Relaxed surfaces of ScNi2Al (Fm-3m)

Miller indices refer to the conventional cell with roughly a = 6.0 Å. A slab's termination, or an adsorbate's site, needn't be the most stable one. Unless it was free, the lattice is the bulk crystal's, which may come from another functional.

A (110) slab (7 Al, 14 Ni and 7 Sc atoms), relaxed in PBEsol:
28
Lattice="4.2295 0 0 0 5.9814 0 0 0 27.5885" pbc="T T F"
Sc 0 0 7.294
Al 0 2.991 7.503
Ni 2.115 1.638 7.617
Ni 2.115 4.343 7.617
Al 2.115 0 9.495
Ni 0 1.425 9.497
Ni 0 4.557 9.497
Sc 2.115 2.991 9.638
Sc 0 0 11.659
Ni 2.115 1.475 11.695
Al 0 2.991 11.685
Ni 2.115 4.507 11.695
Al 2.115 0 13.794
Ni 0 1.485 13.794
Sc 2.115 2.991 13.794
Ni 0 4.497 13.794
Sc 0 0 15.929
Ni 2.115 1.475 15.893
Al 0 2.991 15.903
Ni 2.115 4.507 15.893
Sc 2.115 2.991 17.951
Al 2.115 0 18.093
Ni 0 1.425 18.092
Ni 0 4.557 18.092
Ni 2.115 1.638 19.971
Ni 2.115 4.343 19.971
Al 0 2.991 20.086
Sc 0 0 20.294

A (111) slab (5 Al, 10 Ni and 5 Sc atoms), relaxed in PBEsol with the first 10 atoms held:
20
Lattice="4.2295 0 0 -2.1147 3.6628 0 0 0 31.3035" pbc="T T F"
Ni 2.115 1.221 11.767
Al 0 0 12.63
Ni 0 2.442 13.493
Sc 2.115 1.221 14.357
Ni 0 0 15.22
Al 0 2.442 16.083
Ni 2.115 1.221 16.947
Sc 0 0 17.81
Ni 0 2.442 18.673
Al 2.115 1.221 19.537
Sc 0 0 7.424
Ni 0 2.442 8.416
Al 2.115 1.221 9.146
Ni 0 0 9.934
Sc 0 2.442 10.904
Ni 0 0 20.351
Sc 0 2.442 21.251
Ni 2.115 1.221 22.384
Al 0 0 22.986
Ni 0 2.442 23.544

A (331) slab (8 Al, 16 Ni and 8 Sc atoms), relaxed in PBEsol with the first 12 atoms held:
32
Lattice="4.2295 0 0 2.1147 9.218 0 0 0 25.5348" pbc="T T F"
Al 4.229 3.881 10.881
Ni 2.115 2.426 11.224
Sc 4.229 0.97 11.567
Ni 4.229 8.733 11.91
Al 2.115 7.277 12.253
Ni 4.229 5.822 12.596
Sc 2.115 4.366 12.939
Ni 4.229 2.911 13.282
Al 2.115 1.455 13.625
Ni 0 0 13.968
Sc 4.229 7.762 14.311
Ni 2.115 6.307 14.654
Sc 4.229 0.031 7.501
Ni 4.229 7.71 8.021
Al 2.115 6.329 8.2
Ni 4.229 4.992 8.64
Sc 2.115 3.356 8.663
Ni 4.229 1.909 9.246
Al 2.115 0.497 9.513
Ni 2.115 8.312 9.797
Sc 4.229 6.8 10.259
Ni 2.115 5.244 10.503
Al 4.229 4.871 15.037
Ni 2.115 3.503 15.345
Sc 4.229 1.9 15.611
Ni 2.115 0.309 16.253
Al 2.115 8.234 16.4
Ni 4.229 6.839 16.556
Ni 4.229 3.722 17.233
Sc 2.115 5.338 17.193
Al 2.115 2.39 17.628
Ni 4.229 1.115 17.771

A (210) slab (16 Al, 32 Ni and 16 Sc atoms), relaxed in PBEsol:
64
Lattice="5.9814 0 0 0 13.3748 0 0 0 25.5998" pbc="T T F"
Sc 0 13.314 7.46
Al 2.991 13.214 7.639
Ni 1.38 4.828 8.375
Ni 4.601 4.828 8.375
Ni 1.532 11.401 8.357
Ni 4.449 11.401 8.357
Sc 2.991 2.774 8.521
Sc 0 9.244 8.621
Al 0 2.792 8.794
Al 2.991 9.41 8.859
Ni 1.465 0.741 9.374
Ni 4.516 0.741 9.374
Ni 1.624 7.354 9.476
Ni 4.357 7.354 9.476
Al 2.991 5.344 10.131
Al 0 12.062 10.144
Sc 0 5.371 10.237
Sc 2.991 12.05 10.246
Ni 1.602 3.293 10.694
Ni 4.379 3.293 10.694
Ni 1.404 10.004 10.737
Ni 4.577 10.004 10.737
Al 2.991 1.342 11.406
Sc 0 1.364 11.429
Al 0 8.011 11.384
Sc 2.991 8.049 11.458
Ni 1.542 6.026 12.196
Ni 4.44 6.026 12.196
Ni 1.484 12.75 12.188
Ni 4.498 12.75 12.188
Al 0 4.003 12.785
Sc 2.991 3.994 12.792
Sc 0 10.719 12.808
Al 2.991 10.71 12.815
Ni 1.507 1.962 13.412
Ni 4.475 1.962 13.412
Ni 1.449 8.686 13.404
Ni 4.532 8.686 13.404
Sc 0 6.664 14.142
Al 2.991 6.701 14.216
Sc 2.991 13.348 14.171
Al 0 13.37 14.194
Ni 1.587 4.709 14.863
Ni 4.395 4.709 14.863
Ni 1.389 11.42 14.906
Ni 4.593 11.42 14.906
Sc 0 2.662 15.354
Sc 2.991 9.341 15.362
Al 2.991 2.65 15.456
Al 0 9.368 15.469
Ni 1.367 7.359 16.124
Ni 4.615 7.359 16.124
Ni 1.526 0.597 16.226
Ni 4.456 0.597 16.226
Al 0 5.302 16.741
Al 2.991 11.92 16.806
Sc 2.991 5.468 16.979
Sc 0 11.939 17.079
Ni 1.458 3.311 17.243
Ni 4.523 3.311 17.243
Ni 1.611 9.884 17.225
Ni 4.371 9.884 17.225
Al 0 1.499 17.961
Sc 2.991 1.399 18.14
